Relaxed structures from a DFT study of interstitial O in amorphous InGaZnO4 (cooled at 3 K/ps)

They can include metastable forms and reference structures, such as a clean host or a free molecule. Learned potentials proposed many of the starting structures, and made any amorphous part.

A periodic cell (Ga24In24O97Zn24), relaxed in r2SCAN:
169
Lattice="12.9457 0 0 0 12.9457 0 0 0 12.9457" pbc="T T T"
O 2.888 3.024 0.008
Zn 3.509 4.898 0.025
O 5.545 1.171 0.122
O 2.286 6.302 0.064
Zn 3.371 7.928 0.075
In 11.144 8.38 0.097
Zn 1.024 2.444 0.291
O 8.239 12.915 0.309
O 5.219 7.825 0.388
O 12.434 6.64 0.471
Ga 4.628 12.447 0.637
O 5.177 4.324 0.828
O 9.469 7.459 0.759
In 2.214 10.415 0.761
Ga 11.93 4.82 0.94
Ga 9.837 0.586 1.045
Zn 12.333 11.44 0.977
Zn 7.215 1.645 1.254
O 12.35 9.489 1.355
In 4.306 2.451 1.544
Ga 9.284 3.692 1.486
In 6.36 5.876 1.497
O 7.658 9.987 1.499
O 4.304 10.742 1.523
Zn 5.792 9.332 1.62
In 1.16 6.778 1.918
O 2.406 8.567 1.921
O 10.911 12.337 1.873
O 3.768 0.467 2.03
Ga 8.646 8.503 1.988
O 1.159 11.668 2.008
O 0.828 1.928 2.102
O 7.964 4.705 2.206
O 0.495 4.851 2.198
O 9.139 1.873 2.267
O 10.864 4.205 2.366
O 7.103 7.609 2.365
Zn 1.924 0.462 2.549
O 6.09 2.174 2.743
Ga 1.205 3.422 3.075
O 3.099 3.454 3.1
O 2.994 6.255 3.089
Ga 11.907 9.126 3.081
O 9.994 9.027 3.205
O 12.819 7.586 3.434
Ga 3.296 8.045 3.483
O 4.928 8.875 3.521
Zn 4.486 10.886 3.509
O 5.676 5.638 3.611
Zn 11.082 12.101 3.722
Ga 3.965 4.902 3.871
Ga 5.875 0.914 4.021
Zn 1.077 11.271 3.961
O 5.947 12.031 3.95
O 12.252 10.584 4.133
Zn 11.347 4.343 4.216
In 7.711 4.689 4.212
Zn 9.282 1.698 4.274
In 6.499 7.633 4.362
O 1.313 0.253 4.547
O 0.116 3.368 4.597
O 8.438 6.61 4.658
O 2.909 10.929 4.683
Ga 9.382 9.616 4.857
O 11.045 0.701 5.016
O 7.529 1.037 5.049
O 4.386 1.328 5.04
O 9.487 3.557 4.951
O 2.378 8 5.047
O 7.558 9.419 5.002
O 9.468 11.48 4.967
Zn 7.387 11.764 5.198
In 0.424 7.031 5.33
O 11.412 5.923 5.436
In 0.101 1.599 5.607
O 3.971 4.439 5.674
In 3.008 12.813 5.829
O 6.773 4.107 5.893
Ga 9.793 6.743 5.881
O 10.146 8.555 6.141
Ga 3.92 2.687 6.224
In 2.25 9.619 6.335
Ga 10.403 12.398 6.337
Zn 6.9 2.241 6.448
O 5.947 7.424 6.354
O 2.314 1.891 6.733
Ga 9.442 3.851 6.815
O 0.94 5.69 6.842
O 0.475 8.568 6.761
In 5.511 5.431 6.897
O 7.351 11.245 7.037
O 11.567 11.175 7.018
In 7.091 9.091 7.069
O 1.722 11.495 7.116
O 9.133 5.626 7.235
O 11.196 3.599 7.331
Zn 12.044 5.336 7.389
O 5.252 2.395 7.543
O 4.266 12.43 7.461
In 11.639 9.108 7.64
O 9.914 0.529 7.712
O 12.829 1.112 7.679
O 8.308 2.704 7.709
O 3.37 8.546 7.787
In 2.143 6.774 8.064
Zn 5.945 11.824 8.127
O 11.421 7.049 8.228
O 3.861 5.623 8.266
In 12.939 11.974 8.345
Zn 11.133 1.974 8.361
In 1.63 1.818 8.741
O 7.912 8.107 8.692
O 9.266 10.377 8.671
Zn 2.991 11.704 8.657
O 6.438 5.296 8.855
O 6.004 9.893 8.897
In 8.344 6.105 9.134
Ga 5.033 1.597 9.193
Ga 4.473 8.888 9.204
O 10.369 9.618 9.308
O 0.173 10.088 9.316
Ga 7.782 2.845 9.429
In 9.366 12.467 9.419
O 1.582 12.694 9.622
O 3.387 1.768 9.835
Ga 4.873 5.699 9.776
Ga 7.765 9.645 9.803
O 5.636 12.866 9.79
O 1.346 3.523 9.889
Ga 11.231 6.975 10.023
O 1.897 7.426 9.976
O 3.481 10.301 9.955
O 11.402 12.431 10.035
O 11.403 2.603 10.221
O 8.719 4.211 10.17
O 8.591 1.322 10.348
Zn 1.69 9.361 10.285
O 6.221 2.527 10.357
O 12.44 5.631 10.446
O 5.037 7.511 10.368
O 7.997 11.466 10.62
Ga 12.706 3.843 10.739
O 9.561 6.806 10.679
In 11.711 10.465 10.883
Zn 2.999 3.204 11.015
Zn 4.633 11.441 10.986
O 12.066 8.261 11.147
O 4.45 4.626 11.167
Zn 11.876 0.892 11.315
In 6.907 0.48 11.502
O 7.423 9.003 11.509
Ga 1.552 12.602 11.503
In 9.672 2.941 11.567
In 0.789 6.857 11.631
O 0.755 1.242 11.764
Ga 6.269 7.639 11.809
Zn 6.275 3.898 12.038
O 2.002 8.995 12.194
O 0.293 11.367 12.165
O 7.022 5.989 12.287
O 3.118 12.043 12.322
Zn 9.005 6.073 12.376
O 10.277 10.277 12.413
O 5.906 11.605 12.38
O 12.843 3.865 12.569
In 8.177 10.805 12.646
O 10.703 1.5 12.697
O 7.921 2.993 12.896
O 10.139 4.563 12.914

A periodic cell (Ga24In24O97Zn24), relaxed in HSE06:
169
Lattice="12.9457 0 0 0 12.9457 0 0 0 12.9457" pbc="T T T"
Zn 3.52 4.9 0.008
O 5.55 1.173 0.098
O 2.28 6.298 0.07
Zn 3.359 7.923 0.095
In 11.151 8.385 0.093
Zn 1.035 2.455 0.286
O 8.24 12.901 0.305
O 5.213 7.849 0.377
O 12.442 6.641 0.482
Ga 4.621 12.458 0.626
O 9.483 7.468 0.746
O 5.183 4.331 0.828
In 2.242 10.419 0.776
Ga 11.932 4.823 0.944
Ga 9.83 0.584 1.041
Zn 12.343 11.434 0.991
Zn 7.213 1.642 1.24
O 12.317 9.487 1.364
In 4.306 2.457 1.533
Ga 9.29 3.691 1.492
In 6.386 5.852 1.506
O 7.661 9.965 1.468
O 4.3 10.758 1.531
Zn 5.787 9.339 1.605
In 1.161 6.77 1.93
O 2.402 8.559 1.93
O 10.913 12.349 1.869
O 3.752 0.486 1.991
Ga 8.648 8.494 1.977
O 1.172 11.653 2.009
O 0.848 1.939 2.098
O 7.964 4.68 2.233
O 0.493 4.852 2.211
O 9.144 1.874 2.261
O 10.866 4.215 2.365
O 7.117 7.588 2.362
Zn 1.918 0.458 2.547
O 6.072 2.141 2.724
Ga 1.214 3.424 3.077
O 3.106 3.467 3.088
O 2.982 6.258 3.12
Ga 11.896 9.117 3.088
O 9.983 9.019 3.21
O 12.83 7.593 3.441
Ga 3.293 8.046 3.491
O 4.928 8.866 3.509
Zn 4.487 10.877 3.524
O 5.678 5.639 3.608
Zn 11.058 12.089 3.72
Ga 3.971 4.905 3.875
Ga 5.868 0.909 4.023
Zn 1.074 11.268 3.966
O 5.946 12.03 3.952
O 12.245 10.584 4.119
Zn 11.366 4.348 4.213
In 7.728 4.708 4.231
Zn 9.271 1.709 4.27
In 6.5 7.631 4.347
O 1.314 0.248 4.552
O 0.121 3.341 4.595
O 8.441 6.614 4.672
O 2.907 10.93 4.701
Ga 9.371 9.609 4.858
O 11.039 0.691 5.024
O 7.519 1.046 5.045
O 4.375 1.314 5.036
O 9.489 3.563 4.961
O 7.556 9.396 5.004
O 9.464 11.471 4.983
O 2.382 8.024 5.054
Zn 7.382 11.763 5.203
In 0.436 7.066 5.338
O 11.427 5.935 5.433
In 0.093 1.578 5.595
O 3.987 4.423 5.673
In 3.001 12.809 5.836
O 6.775 4.128 5.893
Ga 9.807 6.747 5.878
O 10.149 8.556 6.135
Ga 3.926 2.672 6.223
O 5.933 7.421 6.329
Ga 10.4 12.4 6.347
Zn 6.917 2.264 6.448
In 2.249 9.623 6.351
O 2.322 1.883 6.736
O 0.443 8.631 6.708
Ga 9.463 3.858 6.821
In 5.509 5.44 6.888
O 0.952 5.743 6.85
O 7.319 11.21 7.028
O 11.559 11.185 7.035
In 7.065 9.076 7.059
O 1.71 11.493 7.119
O 9.162 5.632 7.238
O 11.207 3.608 7.343
Zn 12.056 5.351 7.38
O 5.259 2.367 7.528
O 4.25 12.405 7.453
In 11.633 9.116 7.626
O 9.909 0.514 7.733
O 12.834 1.107 7.665
O 8.323 2.718 7.711
O 3.351 8.539 7.804
In 2.166 6.756 8.098
Zn 5.923 11.803 8.126
O 11.453 7.066 8.234
O 3.877 5.62 8.269
Zn 11.142 1.974 8.361
In 12.937 11.971 8.35
In 1.629 1.816 8.727
O 7.915 8.111 8.667
O 9.289 10.37 8.747
Zn 2.97 11.707 8.66
O 6.447 5.33 8.835
O 5.998 9.873 8.895
In 8.352 6.109 9.118
Ga 5.04 1.598 9.187
Ga 4.464 8.886 9.214
O 10.395 9.626 9.296
O 0.18 10.099 9.33
Ga 7.797 2.832 9.431
In 9.375 12.469 9.448
O 1.569 12.709 9.624
O 3.389 1.782 9.799
Ga 4.895 5.702 9.773
Ga 7.754 9.638 9.792
O 5.625 12.867 9.785
O 1.329 3.497 9.887
Ga 11.25 6.977 10.022
O 1.888 7.416 9.995
O 3.479 10.302 9.951
O 11.4 12.427 10.043
O 11.391 2.611 10.229
O 8.705 4.208 10.176
O 6.225 2.529 10.333
Zn 1.689 9.355 10.303
O 8.582 1.316 10.357
O 5.041 7.51 10.368
O 12.448 5.63 10.458
O 9.574 6.788 10.65
O 7.977 11.483 10.62
Ga 12.7 3.839 10.745
In 11.716 10.462 10.881
Zn 3.005 3.197 10.998
Zn 4.617 11.455 10.987
O 4.457 4.628 11.154
O 12.076 8.252 11.159
Zn 11.869 0.902 11.32
In 6.902 0.456 11.496
O 7.421 9.004 11.493
Ga 1.533 12.595 11.506
In 9.66 2.949 11.574
In 0.784 6.846 11.645
O 0.745 1.231 11.784
Ga 6.266 7.647 11.817
Zn 6.276 3.888 12.037
O 2.014 9.019 12.213
O 0.27 11.373 12.162
O 7.024 6.006 12.306
O 3.104 12.045 12.318
Zn 9.013 6.081 12.36
O 10.269 10.259 12.382
O 5.891 11.606 12.382
O 12.837 3.869 12.573
In 8.186 10.798 12.631
O 10.676 1.502 12.687
O 2.9 3.032 12.94
O 7.923 3 12.9
O 10.133 4.561 12.921

A periodic cell (Ga24In24O97Zn24, charge -1, net moment 1 μB), relaxed in r2SCAN:
169
Lattice="12.9457 0 0 0 12.9457 0 0 0 12.9457" pbc="T T T"
O 10.06 4.469 0.014
Zn 3.494 4.899 0.043
O 2.301 6.319 0.104
Zn 3.403 7.942 0.069
O 5.484 1.155 0.223
In 11.179 8.378 0.174
O 8.255 12.899 0.229
Zn 1.017 2.45 0.302
O 5.258 7.841 0.356
O 12.455 6.629 0.55
Ga 4.635 12.434 0.68
O 5.156 4.334 0.841
O 9.512 7.389 0.789
In 2.194 10.423 0.774
Ga 9.814 0.557 1.007
Ga 12.029 4.833 0.996
Zn 12.326 11.447 1.014
Zn 7.202 1.851 1.307
O 12.405 9.495 1.398
O 7.663 9.979 1.441
In 6.372 5.878 1.469
O 4.305 10.734 1.526
In 4.262 2.448 1.556
Ga 9.448 3.718 1.632
Zn 5.804 9.341 1.623
Ga 8.651 8.507 1.932
O 2.431 8.584 1.949
O 10.92 12.381 1.896
In 1.2 6.802 1.971
O 3.762 0.457 2.1
O 0.847 1.934 2.12
O 7.94 4.577 2.144
O 1.167 11.667 2.054
O 9.137 1.907 2.216
O 0.597 4.841 2.213
O 10.976 4.283 2.44
O 7.121 7.599 2.36
Zn 1.918 0.457 2.608
O 6.046 2.264 2.784
Ga 1.223 3.402 3.13
O 3.112 3.452 3.134
O 3.033 6.286 3.126
Ga 11.917 9.128 3.112
O 9.998 9.015 3.173
O 12.802 7.568 3.452
Ga 3.312 8.078 3.522
O 4.949 8.895 3.54
Zn 4.45 10.908 3.52
O 5.708 5.633 3.582
O 5.963 12.052 3.776
Zn 11.071 12.107 3.761
Ga 3.997 4.912 3.861
Ga 5.836 0.919 3.98
Zn 1.087 11.276 4.01
O 12.258 10.59 4.148
In 7.692 4.663 4.171
Zn 9.312 1.646 4.319
Zn 11.385 4.331 4.322
In 6.527 7.634 4.373
O 1.281 0.251 4.606
O 0.114 3.322 4.629
O 8.456 6.574 4.602
Ga 9.379 9.594 4.828
O 2.936 10.983 4.766
O 9.497 3.546 4.913
O 9.443 11.46 4.859
O 10.963 0.667 5.044
O 7.515 1.043 4.979
O 2.323 8.063 5.041
O 7.563 9.415 5.019
Zn 7.41 11.753 4.996
O 4.385 1.295 5.062
In 0.377 7.081 5.379
O 11.412 5.933 5.457
In 12.904 1.533 5.614
O 3.985 4.467 5.661
O 6.78 4.11 5.866
Ga 9.777 6.733 5.855
In 2.979 12.87 5.934
O 10.16 8.534 6.095
Ga 3.927 2.714 6.206
Zn 6.879 2.228 6.395
O 5.999 7.412 6.363
In 2.167 9.626 6.388
Ga 10.186 12.204 6.484
O 2.33 1.941 6.74
O 0.355 8.644 6.746
Ga 9.439 3.817 6.787
O 7.02 11.386 6.82
In 5.53 5.432 6.892
O 0.908 5.702 6.859
O 11.635 11.171 7.004
In 7.088 9.185 7.112
O 9.129 5.597 7.196
O 1.794 11.517 7.203
O 11.206 3.605 7.29
Zn 12.007 5.359 7.431
O 5.262 2.457 7.501
O 9.044 11.048 7.616
O 10.022 0.631 7.703
O 12.87 1.123 7.705
O 8.283 2.691 7.657
In 11.518 9.144 7.698
O 4.228 12.77 7.733
O 3.208 8.496 7.832
In 2.11 6.695 8.137
O 11.406 7.047 8.24
Zn 5.865 11.765 8.239
O 3.867 5.598 8.268
Zn 11.175 2.012 8.378
In 12.926 11.989 8.39
O 8.061 8.136 8.616
O 5.791 9.849 8.604
In 1.64 1.85 8.745
Zn 2.983 11.731 8.778
O 6.452 5.351 8.852
Ga 4.96 1.411 9.026
In 8.387 6.072 9.095
Ga 4.402 8.867 9.169
In 9.323 12.463 9.305
Ga 7.728 2.808 9.372
O 0.181 10.096 9.351
O 10.436 9.306 9.564
O 1.546 12.723 9.679
O 3.393 1.769 9.825
Ga 4.881 5.721 9.768
O 1.334 3.55 9.919
O 5.716 12.815 9.894
Ga 11.223 7.171 10.041
O 1.909 7.368 10.045
Ga 8.61 9.263 9.972
O 3.477 10.296 10.008
O 11.373 12.397 10.035
O 8.704 4.169 10.111
O 6.131 2.478 10.198
O 11.395 2.625 10.238
O 8.559 1.275 10.282
Zn 1.666 9.324 10.324
O 5.038 7.525 10.359
O 8.316 11.086 10.426
O 12.351 5.672 10.474
Ga 12.673 3.886 10.741
O 9.537 6.829 10.677
In 11.693 10.442 10.916
Zn 3.035 3.197 10.999
Zn 4.686 11.41 11.023
O 4.448 4.651 11.166
Zn 11.845 0.88 11.291
O 12.18 8.246 11.279
In 9.603 2.903 11.546
O 7.604 8.862 11.523
In 6.859 0.742 11.581
Ga 1.543 12.607 11.551
In 0.777 6.781 11.674
O 0.707 1.228 11.818
Ga 6.306 7.64 11.771
Zn 6.203 3.943 11.956
O 2.045 9.009 12.218
O 0.301 11.353 12.212
O 7.02 5.957 12.271
O 3.133 12.06 12.35
Zn 9.014 6.051 12.376
O 5.975 11.622 12.386
O 10.282 10.235 12.483
O 7.668 2.775 12.583
O 12.857 3.901 12.578
In 8.117 10.824 12.551
O 10.682 1.512 12.684
O 2.879 3.028 12.942

A periodic cell (Ga24In24O97Zn24, charge -1, net moment 1 μB), relaxed in HSE06:
169
Lattice="12.9457 0 0 0 12.9457 0 0 0 12.9457" pbc="T T T"
O 10.034 4.458 0.016
Zn 3.5 4.901 0.029
O 2.293 6.316 0.108
Zn 3.391 7.935 0.083
O 5.463 1.154 0.18
In 11.181 8.39 0.167
Zn 1.032 2.458 0.294
O 5.252 7.869 0.344
O 8.235 12.909 0.253
O 12.462 6.632 0.561
Ga 4.623 12.444 0.663
O 5.158 4.351 0.85
O 9.523 7.407 0.779
In 2.226 10.426 0.791
Ga 9.815 0.557 1.006
Ga 12.041 4.839 1.01
Zn 12.336 11.437 1.021
Zn 7.212 1.764 1.274
O 12.371 9.49 1.41
O 7.667 9.965 1.414
In 4.274 2.451 1.543
In 6.395 5.863 1.485
O 4.307 10.751 1.535
Ga 9.447 3.718 1.638
Zn 5.801 9.348 1.61
Ga 8.654 8.507 1.929
O 10.923 12.388 1.89
In 1.2 6.803 1.984
O 2.429 8.578 1.958
O 3.751 0.474 2.065
O 0.868 1.946 2.114
O 1.18 11.656 2.05
O 9.153 1.911 2.213
O 7.951 4.58 2.177
O 0.597 4.849 2.232
O 10.974 4.295 2.436
O 7.132 7.589 2.36
Zn 1.916 0.455 2.601
O 6.051 2.205 2.741
Ga 1.236 3.404 3.131
O 3.124 3.466 3.118
Ga 11.902 9.121 3.122
O 3.02 6.292 3.155
O 9.983 9.012 3.188
O 12.813 7.578 3.464
Ga 3.307 8.081 3.533
O 4.947 8.886 3.533
Zn 4.46 10.899 3.539
O 5.711 5.638 3.581
O 5.963 12.046 3.815
Zn 11.049 12.093 3.755
Ga 4.001 4.919 3.863
Ga 5.837 0.912 3.982
Zn 1.087 11.275 4.01
O 12.255 10.593 4.134
In 7.714 4.691 4.194
Zn 9.309 1.66 4.317
Zn 11.405 4.342 4.318
In 6.526 7.635 4.361
O 1.287 0.248 4.608
O 0.118 3.297 4.623
O 8.46 6.586 4.622
Ga 9.364 9.594 4.843
O 2.935 10.984 4.782
O 9.503 3.557 4.925
O 9.442 11.456 4.882
O 10.964 0.661 5.044
O 7.51 1.053 4.98
O 4.375 1.288 5.046
O 2.322 8.09 5.049
O 7.556 9.392 5.037
Zn 7.408 11.768 5.043
In 0.385 7.116 5.39
O 11.426 5.947 5.455
In 12.902 1.512 5.598
O 3.993 4.455 5.658
O 6.774 4.131 5.859
Ga 9.793 6.743 5.86
In 2.979 12.866 5.935
O 10.161 8.541 6.103
Ga 3.934 2.702 6.197
O 5.978 7.398 6.336
Zn 6.897 2.254 6.392
In 2.161 9.63 6.406
Ga 10.206 12.223 6.49
O 2.345 1.931 6.741
O 0.326 8.699 6.706
Ga 9.461 3.829 6.796
In 5.52 5.435 6.885
O 0.92 5.75 6.867
O 7.078 11.344 6.862
O 11.638 11.186 7.025
In 7.052 9.147 7.107
O 9.153 5.608 7.204
O 1.794 11.518 7.205
O 11.216 3.624 7.307
Zn 12.021 5.377 7.425
O 5.268 2.432 7.479
O 9.078 11.073 7.639
O 10.03 0.644 7.711
O 12.883 1.123 7.687
O 8.294 2.714 7.655
In 11.513 9.157 7.699
O 4.234 12.753 7.717
O 3.174 8.488 7.851
In 2.122 6.68 8.171
O 11.44 7.067 8.247
Zn 5.861 11.738 8.228
O 3.875 5.599 8.276
Zn 11.196 2.021 8.377
In 12.933 11.991 8.397
O 8.061 8.145 8.608
O 5.749 9.821 8.565
In 1.641 1.853 8.728
O 6.456 5.382 8.832
Zn 2.976 11.742 8.777
Ga 4.96 1.393 9.001
In 8.387 6.075 9.087
Ga 4.376 8.86 9.179
In 9.34 12.478 9.312
Ga 7.734 2.796 9.368
O 0.177 10.109 9.365
O 10.441 9.299 9.565
O 1.541 12.735 9.68
O 3.395 1.775 9.785
Ga 4.899 5.723 9.768
O 1.323 3.524 9.923
O 5.702 12.799 9.883
Ga 11.232 7.168 10.041
Ga 8.615 9.276 9.959
O 3.472 10.298 10.004
O 11.375 12.4 10.033
O 8.681 4.165 10.116
O 1.899 7.364 10.065
O 6.131 2.451 10.162
O 11.386 2.636 10.246
O 8.548 1.265 10.282
Zn 1.656 9.326 10.344
O 5.037 7.523 10.362
O 8.334 11.096 10.426
O 12.364 5.67 10.485
O 9.547 6.803 10.656
Ga 12.671 3.884 10.751
In 11.681 10.449 10.91
Zn 3.054 3.181 10.984
Zn 4.679 11.415 11.025
O 4.466 4.646 11.157
Zn 11.844 0.891 11.292
O 12.177 8.239 11.286
In 9.584 2.906 11.549
O 7.599 8.869 11.498
In 6.839 0.742 11.554
Ga 1.526 12.593 11.551
In 0.768 6.779 11.688
O 0.702 1.212 11.839
Ga 6.306 7.652 11.777
Zn 6.208 3.951 11.979
O 2.055 9.036 12.237
O 0.273 11.358 12.2
O 7.021 5.976 12.294
O 3.12 12.053 12.346
Zn 9.02 6.06 12.372
O 5.974 11.624 12.384
O 10.274 10.231 12.465
In 8.114 10.83 12.541
O 7.654 2.761 12.571
O 12.846 3.901 12.589
O 10.648 1.502 12.662
O 2.894 3.035 12.929

A periodic cell (Ga24In24O97Zn24, charge -2), relaxed in r2SCAN:
169
Lattice="12.9457 0 0 0 12.9457 0 0 0 12.9457" pbc="T T T"
O 10.13 4.432 0.037
Zn 3.511 4.998 0.103
O 2.327 6.435 0.111
O 5.092 8.086 0.061
In 11.225 8.408 0.073
O 5.438 1.212 0.151
Zn 1.074 2.532 0.213
O 8.251 0.033 0.336
O 12.413 6.626 0.575
Ga 4.625 12.491 0.663
O 5.194 4.362 0.832
O 9.554 7.448 0.795
In 2.441 10.34 0.909
Zn 12.372 11.326 0.916
Ga 9.892 0.558 1.011
Ga 12.047 4.831 1.011
Zn 7.264 1.708 1.282
O 7.647 9.97 1.369
In 4.284 2.47 1.536
In 6.482 5.826 1.468
Zn 5.771 9.281 1.506
O 12.345 9.43 1.455
Ga 9.504 3.703 1.649
O 4.441 10.806 1.625
O 10.99 12.343 1.843
Ga 8.662 8.548 1.928
O 0.873 1.989 2.035
In 1.216 6.92 1.954
O 1.202 11.653 1.963
O 3.752 0.494 2.074
O 0.671 4.891 2.126
O 9.247 1.909 2.219
O 8.023 4.574 2.206
O 7.088 7.627 2.3
O 2.214 8.772 2.306
Zn 1.888 0.46 2.537
O 11.047 4.242 2.467
O 6.074 2.175 2.706
Ga 1.264 3.45 3.058
O 3.146 3.477 3.095
O 3.058 6.308 3.098
Ga 11.872 9.079 3.177
O 9.92 9.069 3.272
O 12.758 7.508 3.512
O 5.746 5.581 3.563
Ga 3.284 8.071 3.637
O 4.95 8.826 3.55
Zn 4.634 10.812 3.653
Zn 11.295 12.148 3.665
Ga 4.006 4.936 3.861
Zn 1.193 11.165 3.9
Ga 5.879 0.923 3.996
O 12.307 10.593 4.13
In 7.704 4.584 4.24
O 5.976 12.039 4.193
Zn 9.403 1.698 4.25
In 6.52 7.569 4.347
Zn 11.422 4.34 4.361
O 1.354 0.199 4.546
O 0.203 3.37 4.596
O 8.457 6.522 4.61
O 7.624 1.151 4.82
O 2.965 10.867 4.775
O 11.136 0.687 4.946
Ga 9.237 9.64 4.918
O 4.388 1.278 5.046
O 9.578 3.544 4.966
O 9.36 11.489 5.107
O 2.401 7.885 5.215
O 7.434 9.385 5.155
In 0.392 7.013 5.449
Zn 7.486 12.133 5.45
O 11.413 5.904 5.53
In 0.241 1.611 5.642
O 3.935 4.428 5.647
O 6.706 3.844 5.8
Ga 9.77 6.71 5.891
In 3.036 12.764 5.897
Ga 3.924 2.668 6.184
O 9.979 8.538 6.194
O 6.003 7.13 6.319
Ga 10.491 12.421 6.289
In 2.122 9.541 6.429
O 0.191 8.763 6.514
Zn 6.937 1.952 6.557
O 2.297 1.896 6.708
Ga 9.488 3.774 6.85
In 5.554 5.175 6.915
O 0.866 5.711 7.031
O 11.529 11.178 7.072
O 9.106 5.559 7.219
In 7.024 8.823 7.157
O 1.799 11.459 7.21
O 7.1 12.93 7.231
O 11.217 3.526 7.423
O 5.195 2.49 7.542
O 9.897 0.579 7.579
Zn 11.984 5.303 7.585
O 12.88 1.084 7.669
O 8.267 2.763 7.746
In 11.486 9.141 7.686
O 4.188 12.753 7.736
O 5.294 9.803 7.781
O 2.854 8.423 8.047
Zn 5.881 11.633 8.024
O 11.344 7.063 8.195
O 7.956 10.546 8.171
O 3.919 5.548 8.308
Zn 11.137 1.806 8.446
In 2.092 6.505 8.414
In 0.004 11.947 8.401
In 1.674 1.741 8.772
O 7.796 7.938 8.84
Zn 3.004 11.631 8.793
O 6.513 5.13 8.886
In 8.536 12.603 8.86
Ga 4.956 1.29 8.968
Ga 4.314 8.886 9.032
In 8.445 6.014 9.175
O 12.884 10.045 9.337
Ga 7.57 2.98 9.403
O 10.329 9.202 9.547
Ga 8.473 9.529 9.697
O 1.591 12.642 9.693
O 3.425 1.697 9.85
Ga 4.983 5.711 9.767
O 11.464 12.639 9.82
O 5.834 12.741 9.821
O 1.39 3.513 9.854
Ga 11.206 7.236 9.997
O 3.68 10.306 10.017
O 8.45 1.352 10.217
O 11.378 2.595 10.245
O 8.659 4.19 10.241
O 12.381 5.589 10.169
O 6.026 2.48 10.256
O 5.044 7.57 10.253
O 2.014 7.217 10.37
O 8.856 11.345 10.531
Ga 12.681 3.823 10.595
Zn 1.088 9.196 10.591
In 11.2 10.78 10.741
O 9.64 6.728 10.753
Zn 3.137 3.192 10.963
Zn 4.787 11.406 11.032
O 4.466 4.723 11.199
O 12.303 8.11 11.239
Zn 11.921 0.837 11.292
O 7.465 9.191 11.296
In 9.594 2.84 11.531
In 6.839 0.782 11.551
Ga 1.524 12.54 11.576
In 0.654 6.37 11.733
Ga 6.367 7.81 11.701
O 0.799 1.255 11.782
Zn 6.143 3.853 11.988
Zn 3.378 7.839 12.047
O 0.051 11.468 12.032
O 2.047 9.195 12.228
O 7.066 6.149 12.305
O 0.04 4.11 12.446
Zn 9.064 6.037 12.439
O 6.034 11.72 12.395
O 3.14 12.034 12.384
In 8.162 10.9 12.533
O 7.685 2.797 12.625
O 10.3 10.257 12.554
O 10.733 1.496 12.664
O 2.924 3.123 12.914
